Relaxed surfaces of H7Ca2FSr2Cl4Ba2 (Pmm2)

Miller indices refer to the conventional cell with roughly a = 4.1 Å, b = 4.1 Å, c = 20.0 Å. A slab's termination, or an adsorbate's site, needn't be the most stable one. Unless it was free, the lattice is the bulk crystal's, which may come from another functional.

A (001) slab (2 Ba, 2 Ca, 4 Cl, 1 F, 7 H and 2 Sr atoms), relaxed in r2SCAN with the first 9 atoms held:
18
Lattice="4.106 0 0 0 4.113 0 0 0 33.7317" pbc="T T F"
Ba 0 2.056 12.337
Cl 2.053 0 13.509
Cl 0 2.056 15.654
Sr 2.053 0 16.679
H 0 0 18.098
H 2.053 2.056 18.113
Ca 0 2.056 19.405
H 0 0 20.712
H 2.053 2.056 20.759
Cl 0 2.056 7.863
Ba 2.053 0 9.076
H 0 0 10.708
H 2.053 2.056 10.706
Ca 2.053 0 22.084
F 0 0 23.348
H 2.053 2.056 23.36
Sr 0 2.056 24.759
Cl 2.053 0 25.886
